Relaxed structures: Fm-3m BaO(100) on R-3c Ba3W2O9(01-12)

10 cells of BaO(100) on 2 of Ba3W2O9(01-12), with [011] along [01-1-1]; the film is strained by +3.6% and −4.7% in the plane and +0.4% along its normal. The learned potential PET-MAD placed the film on the substrate, for up to three pairs of terminations. DFT then relaxed up to 6 Å on each side of the interface, with the rest of the substrate held and the rest of the film rigid, and the same atoms of each slab alone.

The interface (118 Ba, 214 O and 32 W atoms), relaxed in r2SCAN+rVV10:
364
Lattice="7.4355 0 0 0 20.2008 0 0 0 53.76" pbc="T T F"
O 0.381 1.061 6.749
O 4.097 3.995 6.747
O 0.381 11.161 6.749
O 4.097 14.095 6.747
O 5.286 6.638 7.554
O 1.572 8.513 7.553
O 5.286 16.739 7.554
O 1.572 18.613 7.553
Ba 5.264 1.65 7.745
Ba 1.543 3.405 7.744
Ba 5.264 11.75 7.745
Ba 1.543 13.505 7.744
W 0.996 0.012 8.078
W 4.714 5.038 8.079
W 0.996 10.112 8.078
W 4.714 15.139 8.079
O 2.638 0.845 8.34
O 6.358 4.207 8.34
O 2.638 10.945 8.34
O 6.358 14.308 8.34
O 2.86 5.703 8.535
O 6.577 9.451 8.533
O 2.86 15.804 8.535
O 6.577 19.551 8.533
Ba 0.081 6.855 9.309
Ba 3.799 8.298 9.308
Ba 0.081 16.956 9.309
Ba 3.799 18.398 9.308
O 0.157 1.526 9.403
O 3.875 3.525 9.4
O 0.157 11.626 9.403
O 3.875 13.625 9.4
O 4.876 5.76 10.079
O 1.159 9.39 10.079
O 4.876 15.86 10.079
O 1.159 19.49 10.079
O 5.101 0.82 10.254
O 1.382 4.233 10.252
O 5.101 10.92 10.254
O 1.382 14.334 10.252
W 6.721 0.026 10.508
W 3.002 5.028 10.508
W 6.721 10.126 10.508
W 3.002 15.129 10.508
Ba 2.436 1.629 11.112
Ba 6.155 3.424 11.112
O 2.516 6.691 11.065
O 6.231 8.463 11.061
Ba 2.436 11.73 11.112
Ba 6.155 13.524 11.112
O 2.516 16.791 11.065
O 6.231 18.563 11.061
O 7.344 0.786 12.023
O 3.624 4.264 12.022
O 7.344 10.887 12.023
O 3.624 14.365 12.022
O 7.287 5.863 12.162
O 3.57 9.287 12.162
O 7.287 15.964 12.162
O 3.57 19.388 12.162
Ba 4.75 6.717 13.01
Ba 1.032 8.433 13.01
Ba 4.75 16.818 13.01
Ba 1.032 18.534 13.01
O 4.693 1.64 13.05
O 0.975 3.41 13.05
O 4.693 11.74 13.05
O 0.975 13.511 13.05
W 4.206 0 13.653
W 0.488 5.05 13.653
W 4.206 10.1 13.653
W 0.488 15.151 13.653
O 2.079 5.877 13.924
O 5.797 9.274 13.924
O 2.079 15.977 13.924
O 5.797 19.374 13.924
O 2.296 0.737 14.01
O 6.014 4.313 14.01
O 2.296 10.837 14.01
O 6.014 14.414 14.01
Ba 7.015 1.716 14.802
Ba 3.297 3.334 14.802
O 7.015 6.524 14.802
O 3.297 8.627 14.802
Ba 7.015 11.816 14.802
Ba 3.297 13.434 14.802
O 7.015 16.624 14.802
O 3.297 18.727 14.802
O 4.298 0.737 15.594
O 0.58 4.313 15.594
O 4.298 10.837 15.594
O 0.58 14.414 15.594
O 4.515 5.877 15.679
O 0.797 9.274 15.679
O 4.515 15.977 15.679
O 0.797 19.374 15.679
W 2.388 0 15.95
W 6.106 5.05 15.95
W 2.388 10.1 15.95
W 6.106 15.151 15.95
O 1.901 1.64 16.553
O 5.619 3.41 16.553
Ba 1.844 6.717 16.593
Ba 5.562 8.433 16.593
O 1.901 11.74 16.553
O 5.619 13.511 16.553
Ba 1.844 16.818 16.593
Ba 5.562 18.534 16.593
O 6.742 5.863 17.442
O 3.025 9.287 17.442
O 6.742 15.964 17.442
O 3.025 19.388 17.442
O 6.712 0.813 17.589
O 2.994 4.237 17.589
O 6.712 10.913 17.589
O 2.994 14.338 17.589
Ba 4.175 1.667 18.437
Ba 0.457 3.383 18.437
Ba 4.175 11.768 18.437
Ba 0.457 13.484 18.437
O 4.117 6.69 18.477
O 0.4 8.461 18.477
O 4.117 16.79 18.477
O 0.4 18.561 18.477
W 7.348 0 19.08
W 3.63 5.05 19.08
W 7.348 10.1 19.08
W 3.63 15.151 19.08
O 1.504 0.827 19.351
O 5.222 4.223 19.351
O 1.721 5.787 19.437
O 5.439 9.364 19.437
O 1.504 10.927 19.351
O 5.222 14.324 19.351
O 1.721 15.887 19.437
O 5.439 19.464 19.437
O 6.439 1.474 20.229
O 2.722 3.576 20.229
Ba 6.439 6.766 20.229
Ba 2.722 8.384 20.229
O 6.439 11.574 20.229
O 2.722 13.677 20.229
Ba 6.439 16.867 20.229
Ba 2.722 18.485 20.229
O 3.723 5.787 21.02
O 0.005 9.364 21.02
O 3.723 15.887 21.02
O 0.005 19.464 21.02
O 3.94 0.827 21.106
O 0.222 4.223 21.106
O 3.94 10.927 21.106
O 0.222 14.324 21.106
W 5.531 0 21.377
W 1.813 5.05 21.377
W 5.531 10.1 21.377
W 1.813 15.151 21.377
Ba 1.269 1.667 22.02
Ba 4.986 3.383 22.02
O 1.326 6.69 21.98
O 5.044 8.461 21.98
Ba 1.269 11.768 22.02
Ba 4.986 13.484 22.02
O 1.326 16.79 21.98
O 5.044 18.561 21.98
O 6.159 0.811 22.87
O 2.454 4.228 22.863
O 6.172 10.922 22.863
O 2.442 14.339 22.87
O 6.101 5.793 22.979
O 2.385 9.358 22.977
O 6.083 15.958 23.058
O 2.364 19.393 23.055
O 3.47 1.609 23.942
O 7.198 3.392 23.946
Ba 3.613 6.709 23.9
Ba 7.333 8.439 23.898
O 3.482 11.759 23.945
O 7.189 13.539 23.94
Ba 3.568 16.771 23.941
Ba 7.285 18.578 23.94
W 6.757 5.074 24.503
W 3.043 10.076 24.5
W 6.743 15.202 24.564
W 3.023 20.145 24.562
O 0.951 5.827 24.709
O 4.672 9.323 24.706
O 0.923 15.966 24.791
O 4.639 19.381 24.789
O 1.068 0.754 24.946
O 4.787 14.393 24.947
O 4.837 4.289 24.985
O 1.122 10.859 24.985
Ba 2.205 3.314 25.548
O 5.868 6.548 25.537
O 2.156 8.599 25.533
Ba 5.926 11.833 25.549
Ba 5.854 1.778 25.651
Ba 2.138 13.368 25.652
O 5.837 16.598 25.692
O 2.117 18.749 25.688
O 3.105 0.792 26.46
O 6.893 4.376 26.463
O 3.18 10.771 26.462
O 6.824 14.351 26.459
O 3.404 5.872 26.652
O 7.128 9.268 26.65
O 3.337 15.876 26.759
O 7.052 19.474 26.755
W 1.234 0.178 26.904
W 5.046 5.094 26.906
W 1.334 10.048 26.904
W 4.953 14.969 26.904
Ba 0.896 6.553 27.413
Ba 4.62 8.59 27.408
O 0.636 1.755 27.491
O 4.351 13.392 27.49
Ba 0.753 16.953 27.513
Ba 4.468 18.394 27.51
O 4.568 3.559 27.708
O 0.854 11.581 27.709
O 5.729 6.171 28.17
O 2.021 8.973 28.167
O 5.589 15.897 28.311
O 1.865 19.442 28.307
O 1.162 5.669 29.834
O 4.89 9.452 29.835
Ba 6.795 3.395 29.918
Ba 3.109 11.739 29.894
O 1.117 17.063 30.026
O 4.817 18.256 30.024
Ba 3.105 3.664 30.205
Ba 6.849 11.429 30.221
Ba 3.22 15.568 30.351
Ba 6.917 19.765 30.352
O 5.062 1.522 30.536
O 1.373 13.588 30.537
O 1.144 1.791 30.646
Ba 6.64 7.453 30.572
Ba 2.93 7.648 30.56
O 4.894 13.319 30.639
Ba 6.86 15.238 30.566
Ba 3.118 20.06 30.578
O 4.58 5.61 30.783
O 0.862 9.452 30.788
O 3.146 15.714 32.964
O 6.86 19.597 32.962
Ba 1.264 17.607 33.117
Ba 4.984 17.701 33.122
Ba 1.21 1.592 33.189
Ba 5.02 1.614 33.153
O 3.074 3.473 33.184
Ba 1.239 5.49 33.181
Ba 4.926 5.485 33.239
O 6.802 7.464 33.195
O 3.089 7.64 33.181
Ba 1.218 9.617 33.24
Ba 4.96 9.616 33.181
O 6.803 11.63 33.169
Ba 1.315 13.494 33.151
Ba 4.938 13.517 33.185
O 6.84 15.665 33.172
O 3.12 19.638 33.18
O 6.86 3.588 33.267
O 3.15 11.521 33.272
O 1.24 1.492 35.947
O 4.957 1.492 35.947
Ba 3.098 3.513 35.947
Ba 6.816 3.513 35.947
O 1.24 5.533 35.947
O 4.957 5.533 35.947
Ba 3.098 7.553 35.947
Ba 6.816 7.553 35.947
O 1.24 9.573 35.947
O 4.957 9.573 35.947
Ba 3.098 11.593 35.947
Ba 6.816 11.593 35.947
O 1.24 13.613 35.947
O 4.957 13.613 35.947
Ba 3.098 15.633 35.947
Ba 6.816 15.633 35.947
O 1.24 17.653 35.947
O 4.957 17.653 35.947
Ba 3.098 19.673 35.947
Ba 6.816 19.673 35.947
Ba 1.24 1.492 38.715
Ba 4.957 1.492 38.715
O 3.098 3.513 38.715
O 6.816 3.513 38.715
Ba 1.24 5.533 38.715
Ba 4.957 5.533 38.715
O 3.098 7.553 38.715
O 6.816 7.553 38.715
Ba 1.24 9.573 38.715
Ba 4.957 9.573 38.715
O 3.098 11.593 38.715
O 6.816 11.593 38.715
Ba 1.24 13.613 38.715
Ba 4.957 13.613 38.715
O 3.098 15.633 38.715
O 6.816 15.633 38.715
Ba 1.24 17.653 38.715
Ba 4.957 17.653 38.715
O 3.098 19.673 38.715
O 6.816 19.673 38.715
O 1.24 1.492 41.483
O 4.957 1.492 41.483
Ba 3.098 3.513 41.483
Ba 6.816 3.513 41.483
O 1.24 5.533 41.483
O 4.957 5.533 41.483
Ba 3.098 7.553 41.483
Ba 6.816 7.553 41.483
O 1.24 9.573 41.483
O 4.957 9.573 41.483
Ba 3.098 11.593 41.483
Ba 6.816 11.593 41.483
O 1.24 13.613 41.483
O 4.957 13.613 41.483
Ba 3.098 15.633 41.483
Ba 6.816 15.633 41.483
O 1.24 17.653 41.483
O 4.957 17.653 41.483
Ba 3.098 19.673 41.483
Ba 6.816 19.673 41.483
Ba 1.244 1.494 44.265
Ba 4.962 1.494 44.265
O 3.092 3.513 44.33
O 6.81 3.513 44.33
Ba 1.244 5.535 44.265
Ba 4.962 5.535 44.265
O 3.092 7.553 44.33
O 6.81 7.553 44.33
Ba 1.244 9.575 44.265
Ba 4.962 9.575 44.265
O 3.092 11.594 44.33
O 6.81 11.594 44.33
Ba 1.244 13.615 44.265
Ba 4.962 13.615 44.265
O 3.092 15.634 44.33
O 6.81 15.634 44.33
Ba 1.244 17.655 44.265
Ba 4.962 17.655 44.265
O 3.092 19.674 44.33
O 6.81 19.674 44.33
O 1.234 1.484 46.855
O 4.952 1.484 46.855
O 1.234 5.524 46.855
O 4.952 5.524 46.855
O 1.234 9.564 46.855
O 4.952 9.564 46.855
O 1.234 13.604 46.855
O 4.952 13.604 46.855
O 1.234 17.645 46.855
O 4.952 17.645 46.855
Ba 3.098 3.51 47.001
Ba 6.816 3.51 47.001
Ba 3.098 7.55 47.001
Ba 6.816 7.55 47.001
Ba 3.098 11.591 47.001
Ba 6.816 11.591 47.001
Ba 3.098 15.631 47.001
Ba 6.816 15.631 47.001
Ba 3.098 19.671 47.001
Ba 6.816 19.671 47.001

The strained slab of Fm-3m BaO(100) alone (70 Ba and 70 O atoms), relaxed in r2SCAN+rVV10:
140
Lattice="7.4355 0 0 0 20.2008 0 0 0 30.24" pbc="T T F"
Ba 3.102 3.517 6.844
Ba 6.818 3.504 6.845
Ba 6.819 7.543 6.845
Ba 3.102 7.557 6.844
Ba 3.102 11.594 6.844
Ba 6.82 11.587 6.844
Ba 3.099 15.636 6.843
Ba 6.816 15.626 6.844
Ba 3.098 19.677 6.844
Ba 6.816 19.666 6.844
O 1.236 1.486 6.986
O 4.955 1.491 6.987
O 1.235 5.529 6.986
O 4.953 5.529 6.986
O 1.236 9.572 6.986
O 4.951 9.569 6.986
O 1.236 13.607 6.986
O 4.955 13.614 6.986
O 4.955 17.646 6.986
O 1.237 17.654 6.987
O 3.099 3.513 9.492
O 6.818 3.511 9.493
O 3.1 7.553 9.492
O 6.818 7.55 9.491
O 3.1 11.592 9.492
O 6.817 11.592 9.492
O 3.099 15.633 9.493
O 6.817 15.631 9.493
O 3.099 19.673 9.493
O 6.816 19.672 9.493
Ba 1.242 1.491 9.578
Ba 4.96 1.488 9.578
Ba 1.244 5.53 9.577
Ba 4.961 5.53 9.578
Ba 1.243 9.571 9.577
Ba 4.961 9.57 9.577
Ba 1.243 13.611 9.577
Ba 4.96 13.611 9.578
Ba 4.96 17.649 9.577
Ba 1.242 17.652 9.577
O 1.243 1.491 12.359
O 4.961 1.491 12.359
Ba 3.102 3.511 12.359
Ba 6.819 3.511 12.359
O 1.243 5.531 12.359
O 4.961 5.531 12.359
Ba 3.102 7.551 12.359
Ba 6.819 7.551 12.359
O 1.243 9.572 12.359
O 4.961 9.572 12.359
Ba 3.102 11.592 12.359
Ba 6.819 11.592 12.359
O 1.243 13.612 12.359
O 4.961 13.612 12.359
Ba 3.102 15.632 12.359
Ba 6.819 15.632 12.359
O 1.243 17.652 12.359
O 4.961 17.652 12.359
Ba 3.102 19.672 12.359
Ba 6.819 19.672 12.359
Ba 1.243 1.491 15.127
Ba 4.961 1.491 15.127
O 3.102 3.511 15.127
O 6.819 3.511 15.127
Ba 1.243 5.531 15.127
Ba 4.961 5.531 15.127
O 3.102 7.551 15.127
O 6.819 7.551 15.127
Ba 1.243 9.572 15.127
Ba 4.961 9.572 15.127
O 3.102 11.592 15.127
O 6.819 11.592 15.127
Ba 1.243 13.612 15.127
Ba 4.961 13.612 15.127
O 3.102 15.632 15.127
O 6.819 15.632 15.127
Ba 1.243 17.652 15.127
Ba 4.961 17.652 15.127
O 3.102 19.672 15.127
O 6.819 19.672 15.127
O 1.243 1.491 17.894
O 4.961 1.491 17.894
Ba 3.102 3.511 17.894
Ba 6.819 3.511 17.894
O 1.243 5.531 17.894
O 4.961 5.531 17.894
Ba 3.102 7.551 17.894
Ba 6.819 7.551 17.894
O 1.243 9.572 17.894
O 4.961 9.572 17.894
Ba 3.102 11.592 17.894
Ba 6.819 11.592 17.894
O 1.243 13.612 17.894
O 4.961 13.612 17.894
Ba 3.102 15.632 17.894
Ba 6.819 15.632 17.894
O 1.243 17.652 17.894
O 4.961 17.652 17.894
Ba 3.102 19.672 17.894
Ba 6.819 19.672 17.894
Ba 1.247 1.493 20.677
Ba 4.965 1.493 20.677
O 3.095 3.512 20.741
O 6.813 3.512 20.741
Ba 1.247 5.533 20.677
Ba 4.965 5.533 20.677
O 3.095 7.552 20.741
O 6.813 7.552 20.741
Ba 1.247 9.573 20.677
Ba 4.965 9.573 20.677
O 3.095 11.592 20.741
O 6.813 11.592 20.741
Ba 1.247 13.614 20.677
Ba 4.965 13.614 20.677
O 3.095 15.632 20.741
O 6.813 15.632 20.741
Ba 1.247 17.654 20.677
Ba 4.965 17.654 20.677
O 3.095 19.673 20.741
O 6.813 19.673 20.741
O 1.237 1.483 23.267
O 4.955 1.483 23.267
O 1.237 5.523 23.267
O 4.955 5.523 23.267
O 1.237 9.563 23.267
O 4.955 9.563 23.267
O 1.237 13.603 23.267
O 4.955 13.603 23.267
O 1.237 17.643 23.267
O 4.955 17.643 23.267
Ba 3.102 3.509 23.413
Ba 6.819 3.509 23.413
Ba 3.102 7.549 23.413
Ba 6.819 7.549 23.413
Ba 3.102 11.589 23.413
Ba 6.819 11.589 23.413
Ba 3.102 15.629 23.413
Ba 6.819 15.629 23.413
Ba 3.102 19.67 23.413
Ba 6.819 19.67 23.413
